Relaxed structures: I4/mmm Cs2HgO2(110) on Pnma Rb2ZnCl4(001)

3 cells of Cs2HgO2(110) on 2 of Rb2ZnCl4(001), with [3-31] along [1-10]; the film is strained by −0.3% and −2.6% in the plane and +0.5% along its normal. The learned potential PET-MAD placed the film on the substrate, for up to three pairs of terminations. DFT then relaxed up to 6 Å on each side of the interface, with the rest of the substrate held and the rest of the film rigid, and the same atoms of each slab alone.

The interface (48 Cl, 36 Cs, 18 Hg, 36 O, 24 Rb and 12 Zn atoms), relaxed in r2SCAN+rVV10:
174
Lattice="7.1018 9.216 0 -7.1018 9.216 0 0 0 50.4" pbc="T T F"
Rb -1.754 4.99 7.607
Rb -1.754 14.206 7.607
Cl -3.496 7.662 7.796
Cl -0.044 7.68 7.774
Cl 3.606 7.662 7.796
Cl -0.044 16.896 7.774
Cl -1.785 11.107 8.426
Cl 5.316 11.107 8.426
Cl 1.755 4.457 8.508
Cl 1.755 13.673 8.508
Zn 1.772 6.722 8.674
Zn 1.772 15.938 8.674
Rb -5.323 10.315 8.788
Rb 1.779 10.315 8.788
Zn -1.779 2.568 10.582
Zn -1.779 11.784 10.582
Cl -5.34 7.486 10.838
Cl 1.761 7.486 10.838
Rb -1.769 8.078 10.764
Rb 5.333 8.078 10.764
Cl -1.788 4.805 10.86
Cl -1.788 14.021 10.86
Cl 0.016 1.645 11.597
Cl -3.571 10.85 11.596
Cl 0.016 10.86 11.597
Cl 3.531 10.85 11.596
Rb 1.778 4.444 11.894
Rb 1.778 13.66 11.894
Rb -5.326 9.06 13.76
Rb 1.776 9.06 13.76
Cl -3.589 6.257 14.022
Cl 0.038 6.257 14.022
Cl 3.513 6.257 14.022
Cl 0.038 15.473 14.022
Cl 1.775 2.929 14.844
Cl 1.776 12.145 14.844
Rb -1.776 3.449 14.947
Cl -1.775 9.392 14.884
Cl 5.326 9.392 14.884
Rb -1.775 12.665 14.947
Zn -1.775 7.151 15.012
Zn 5.326 7.151 15.012
Zn -5.326 11.281 16.946
Zn 1.775 11.281 16.946
Rb 1.775 5.767 17.011
Rb 1.776 14.983 17.011
Cl -1.775 6.287 17.114
Cl -5.326 9.04 17.075
Cl 1.776 9.04 17.075
Cl -1.775 15.503 17.114
Cl -0.038 2.959 17.936
Cl -3.513 12.175 17.936
Cl -0.038 12.175 17.936
Cl 3.589 12.175 17.936
Rb -1.776 9.372 18.198
Rb 5.326 9.372 18.198
Rb -1.733 4.826 20.042
Rb -1.781 14.096 20.147
Cl -3.53 7.585 20.192
Cl 0.072 7.593 20.341
Cl -0.075 16.967 20.461
Cl 3.618 7.695 20.591
Rb -5.246 10.445 20.871
Rb 1.725 10.508 20.863
Cl 1.878 4.474 21.01
Cl 1.68 13.771 20.983
Cl -1.819 11.004 21.128
Cl 5.026 11.039 21.058
Zn 1.766 16 21.297
Zn 1.819 6.681 21.492
Rb -1.684 7.984 23.023
Zn -1.698 2.546 23.159
Zn -1.627 11.611 23.348
Cl -1.46 4.776 23.373
Cl -5.105 7.477 23.426
Cl -1.75 13.868 23.595
Cl 1.739 7.169 23.693
Rb 5.245 8.15 23.714
Cl 0.192 1.451 23.756
Cl 0.316 10.692 23.963
Rb 1.982 3.953 24.302
Cl -3.329 10.468 24.288
Rb 1.779 13.696 24.263
Cl 3.708 11.079 24.473
O 5.723 8.594 26.631
Cs -5.656 8.896 26.707
O 1.823 14.841 26.859
Cs -1.01 2.723 27.012
O 1.812 2.996 27.013
Cs -0.988 8.929 27.01
Hg -3.328 5.755 27.074
Hg 3.806 8.759 27.055
Cs -0.971 14.874 27.118
Hg -3.338 12.022 27.241
O -1.392 5.854 27.311
Cs 1.375 5.979 27.278
Cs 1.439 11.77 27.297
O -1.395 11.861 27.433
O 1.899 8.899 27.488
O -5.321 8.916 29.986
O -1.331 2.599 30.136
Cs 6.085 8.805 30.107
Hg -3.361 8.864 30.076
Cs 1.484 2.752 30.175
Hg 3.802 5.79 30.229
O -1.405 8.799 30.181
Hg 3.817 11.927 30.223
O -1.339 14.969 30.188
Cs 1.499 15.052 30.168
Cs -1.033 5.762 30.267
O 1.843 5.833 30.271
Cs 1.435 8.893 30.32
Cs -1.01 11.889 30.321
O 1.863 12.045 30.296
Cs -1.006 2.603 33.321
O 1.841 3.07 33.318
O -1.406 5.417 33.324
Hg -3.33 5.791 33.323
Cs 1.447 5.891 33.321
O 5.696 8.489 33.324
Cs -1.006 8.747 33.321
Hg 3.771 8.863 33.323
Cs -5.655 8.963 33.321
O 1.841 9.214 33.318
O -1.406 11.56 33.324
Hg -3.33 11.935 33.323
Cs 1.447 12.035 33.321
Cs -1.006 14.891 33.321
O 1.841 15.358 33.318
O -1.406 2.344 36.422
Cs 1.447 2.819 36.419
Cs -1.006 5.675 36.419
Hg 3.771 5.791 36.421
O 1.841 6.142 36.416
O -1.406 8.489 36.422
Cs 6.096 8.747 36.419
Hg -3.33 8.863 36.421
Cs 1.447 8.963 36.419
O -5.261 9.214 36.416
Cs -1.006 11.819 36.419
Hg 3.772 11.935 36.421
O 1.841 12.286 36.416
O -1.406 14.633 36.422
Cs 1.447 15.107 36.419
Cs -1.025 2.675 39.524
Cs 1.452 5.834 39.523
Cs -1.025 8.819 39.524
Cs -5.65 8.906 39.523
Cs 1.452 11.978 39.523
Cs -1.025 14.963 39.524
O 1.8 2.778 39.624
O -1.378 5.732 39.625
Hg -3.339 5.794 39.616
O 5.723 8.804 39.625
O 1.8 8.922 39.624
Hg 3.763 8.866 39.616
Hg -3.339 11.938 39.616
O -1.378 11.876 39.625
O 1.8 15.066 39.624
O -1.382 2.686 42.579
O 1.796 5.815 42.584
Hg 3.759 5.79 42.605
O -1.382 8.83 42.579
O -5.306 8.887 42.584
Hg -3.342 8.862 42.605
Hg 3.759 11.934 42.605
O 1.796 11.959 42.584
O -1.382 14.974 42.579
Cs 1.422 2.733 42.721
Cs -0.999 5.776 42.715
Cs 6.103 8.848 42.715
Cs 1.422 8.877 42.721
Cs -0.999 11.92 42.715
Cs 1.422 15.021 42.721

The strained slab of I4/mmm Cs2HgO2(110) alone (36 Cs, 18 Hg and 36 O atoms), relaxed in r2SCAN+rVV10:
90
Lattice="7.1018 9.216 0 -7.1018 9.216 0 0 0 28.8" pbc="T T F"
Cs -0.992 2.698 6.562
Cs 1.431 5.798 6.553
Cs -0.991 8.842 6.558
Cs -5.67 8.87 6.551
Cs 1.431 11.943 6.556
Cs -0.993 14.986 6.56
O 1.806 2.737 6.689
Hg -3.333 5.784 6.67
O -1.372 5.75 6.699
O 5.729 8.822 6.699
O 1.805 8.881 6.688
Hg 3.767 8.855 6.669
Hg -3.334 11.927 6.67
O -1.373 11.895 6.699
O 1.805 15.027 6.688
O 1.81 5.85 9.65
O -5.292 8.922 9.649
O -1.369 2.65 9.655
Cs 1.463 2.753 9.744
Cs -1.015 5.746 9.746
Hg 3.772 5.791 9.661
O -1.369 8.794 9.652
Cs 6.086 8.819 9.745
Hg -3.329 8.863 9.661
Cs 1.463 8.899 9.743
Cs -1.016 11.89 9.746
Hg 3.773 11.935 9.663
O 1.81 11.995 9.651
O -1.369 14.938 9.653
Cs 1.463 15.044 9.744
Cs -0.993 2.594 12.85
O 1.854 3.061 12.847
Cs 1.46 5.882 12.849
Cs -0.993 8.738 12.85
Cs -5.642 8.954 12.849
O 1.854 9.205 12.847
Cs 1.46 12.026 12.849
Cs -0.993 14.882 12.85
O 1.854 15.349 12.847
O -1.393 5.408 12.852
Hg -3.317 5.782 12.851
O 5.709 8.48 12.852
Hg 3.784 8.854 12.851
O -1.393 11.552 12.852
Hg -3.317 11.926 12.851
Cs 1.46 2.81 15.947
Cs -0.993 5.666 15.948
Hg 3.784 5.782 15.949
O 1.854 6.133 15.945
Cs 6.109 8.738 15.948
Hg -3.317 8.854 15.949
Cs 1.46 8.954 15.947
O -5.248 9.205 15.945
Cs -0.993 11.81 15.948
Hg 3.784 11.926 15.949
O 1.854 12.277 15.945
Cs 1.46 15.098 15.947
O -1.393 2.336 15.951
O -1.393 8.48 15.951
O -1.393 14.624 15.951
Cs -1.012 2.666 19.053
Hg -3.326 5.785 19.144
Cs 1.465 5.825 19.052
Cs -1.012 8.81 19.053
Cs -5.637 8.897 19.052
Hg 3.776 8.857 19.144
Hg -3.326 11.929 19.144
Cs 1.465 11.969 19.052
Cs -1.012 14.954 19.053
O 1.813 2.769 19.152
O -1.365 5.723 19.154
O 5.736 8.795 19.154
O 1.813 8.913 19.152
O -1.365 11.867 19.154
O 1.813 15.057 19.152
O -1.369 2.677 22.108
O 1.809 5.806 22.113
Hg 3.772 5.781 22.134
O -1.369 8.821 22.108
O -5.293 8.878 22.113
Hg -3.329 8.853 22.134
O 1.809 11.95 22.113
Hg 3.772 11.925 22.134
O -1.369 14.965 22.108
Cs 1.435 2.724 22.249
Cs -0.986 5.767 22.243
Cs 6.116 8.839 22.243
Cs 1.435 8.868 22.249
Cs -0.986 11.911 22.243
Cs 1.435 15.012 22.249
